Relaxed structures: Ce(001) on Ta2C(01−12) (anti-CdI2 structure)

The metal film is strained to fit the substrate, and the learned potential PET-MAD placed it. DFT then relaxed the substrate's upper half and the film's two nearest planes, with the rest of the film rigid.

The strained film alone (40 Ce atoms), relaxed in r2SCAN+rVV10:
40
Lattice="0 7.2948 0 -15.5141 0 0 0 0 27.7005" pbc="T T F"
Ce -12.117 4.842 15.333
Ce -12.698 0.254 15.405
Ce -15.004 2.482 15.377
Ce -6.6 3.971 15.409
Ce -8.873 5.697 15.392
Ce -0.163 6.158 15.404
Ce -5.786 0.248 15.509
Ce -3.683 4.918 15.513
Ce -2.487 1.459 15.558
Ce -9.695 2.022 15.622
Ce -7.717 1.058 17.316
Ce -9.455 4.024 17.388
Ce -14.145 5.25 17.45
Ce -2.983 6.811 17.379
Ce -15.331 1.047 17.561
Ce -12.382 2.515 17.601
Ce -1.642 3.865 17.611
Ce -4.681 2.417 17.678
Ce -6.208 5.345 17.659
Ce -10.944 6.884 17.694
Ce -13.168 0.285 19.765
Ce -5.411 0.285 19.765
Ce -10.066 1.744 19.765
Ce -2.309 1.744 19.765
Ce -14.72 3.203 19.765
Ce -6.963 3.203 19.765
Ce -11.617 4.662 19.765
Ce -3.86 4.662 19.765
Ce -8.514 6.121 19.765
Ce -0.757 6.121 19.765
Ce -15.496 1.015 22.076
Ce -7.739 1.015 22.076
Ce -12.393 2.474 22.076
Ce -4.636 2.474 22.076
Ce -9.29 3.933 22.076
Ce -1.533 3.933 22.076
Ce -13.944 5.392 22.076
Ce -6.187 5.392 22.076
Ce -10.841 6.851 22.076
Ce -3.084 6.851 22.076

The substrate's slab alone (25 C and 50 Ta atoms), relaxed in r2SCAN+rVV10:
75
Lattice="0 7.2948 0 -15.5141 0 0 0 0 27.7005" pbc="T T F"
Ta -13.961 5.422 5.5
Ta -10.859 5.422 5.5
Ta -7.756 5.422 5.5
Ta -4.653 5.422 5.5
Ta -1.55 5.422 5.5
C -12.41 3.929 5.597
C -9.307 3.929 5.597
C -6.204 3.929 5.597
C -3.102 3.929 5.597
C 0.001 3.929 5.597
Ta -13.961 2.494 6.101
Ta -10.858 2.494 6.101
Ta -7.756 2.494 6.101
Ta -4.653 2.494 6.101
Ta -1.55 2.494 6.101
Ta -12.411 0.162 7.157
Ta -9.308 0.162 7.157
Ta -6.205 0.162 7.157
Ta -3.102 0.162 7.157
Ta 0.001 0.162 7.157
C -13.962 5.945 7.527
C -10.859 5.945 7.527
C -7.756 5.945 7.527
C -4.653 5.945 7.527
C -1.551 5.945 7.527
Ta -12.41 4.449 7.847
Ta -9.308 4.449 7.847
Ta -6.205 4.449 7.847
Ta -3.102 4.449 7.847
Ta 0.001 4.449 7.847
Ta -13.963 2.131 8.99
Ta -10.86 2.131 8.99
Ta -7.757 2.131 8.99
Ta -4.654 2.131 8.99
Ta -1.551 2.131 8.99
C -12.411 0.624 9.308
C -9.308 0.624 9.308
C -6.206 0.624 9.308
C -3.103 0.624 9.308
C 0 0.624 9.308
Ta -13.963 6.411 9.625
Ta -10.86 6.411 9.625
Ta -7.757 6.411 9.625
Ta -4.654 6.411 9.625
Ta -1.551 6.411 9.625
Ta -12.411 4.094 10.77
Ta -9.308 4.094 10.77
Ta -6.205 4.094 10.77
Ta -3.102 4.094 10.77
Ta 0.001 4.094 10.77
C -13.962 2.598 11.089
C -10.859 2.598 11.089
C -7.756 2.598 11.089
C -4.654 2.598 11.089
C -1.551 2.598 11.089
Ta -12.411 1.086 11.457
Ta -9.308 1.086 11.457
Ta -6.205 1.086 11.457
Ta -3.102 1.086 11.457
Ta 0 1.086 11.457
Ta -13.961 6.049 12.517
Ta -10.858 6.049 12.517
Ta -7.755 6.049 12.517
Ta -4.652 6.049 12.517
Ta -1.55 6.049 12.517
C -12.41 4.615 13.02
C -9.307 4.615 13.02
C -6.204 4.615 13.02
C -3.101 4.615 13.02
C 0.001 4.615 13.02
Ta -13.962 3.12 13.115
Ta -10.859 3.12 13.115
Ta -7.756 3.12 13.115
Ta -4.653 3.12 13.115
Ta -1.55 3.12 13.115

The strained film alone (40 Ce atoms), relaxed in r2SCAN+rVV10:
40
Lattice="0 7.2948 0 -15.5141 0 0 0 0 27.7005" pbc="T T F"
Ce -15.172 2.372 15.55
Ce -7.415 2.376 15.55
Ce -12.07 3.832 15.549
Ce -4.313 3.834 15.549
Ce -10.518 0.916 15.551
Ce -2.76 0.913 15.55
Ce -8.968 5.289 15.55
Ce -1.211 5.293 15.55
Ce -5.863 6.749 15.551
Ce -13.621 6.751 15.551
Ce -7.842 0.411 17.701
Ce -0.085 0.412 17.701
Ce -12.498 1.871 17.7
Ce -4.74 1.87 17.699
Ce -9.393 3.33 17.699
Ce -1.636 3.33 17.699
Ce -14.046 4.789 17.699
Ce -6.29 4.789 17.7
Ce -10.943 6.248 17.701
Ce -3.186 6.248 17.701
Ce -10.341 1.028 19.886
Ce -2.583 1.028 19.886
Ce -14.995 2.487 19.886
Ce -7.238 2.487 19.886
Ce -11.892 3.946 19.886
Ce -4.135 3.946 19.886
Ce -8.789 5.405 19.886
Ce -1.032 5.405 19.886
Ce -13.443 6.864 19.886
Ce -5.686 6.864 19.886
Ce -8.014 0.299 22.196
Ce -0.256 0.299 22.196
Ce -12.668 1.758 22.196
Ce -4.911 1.758 22.196
Ce -9.565 3.217 22.196
Ce -1.808 3.217 22.196
Ce -14.219 4.676 22.196
Ce -6.462 4.676 22.196
Ce -11.116 6.135 22.196
Ce -3.359 6.135 22.196
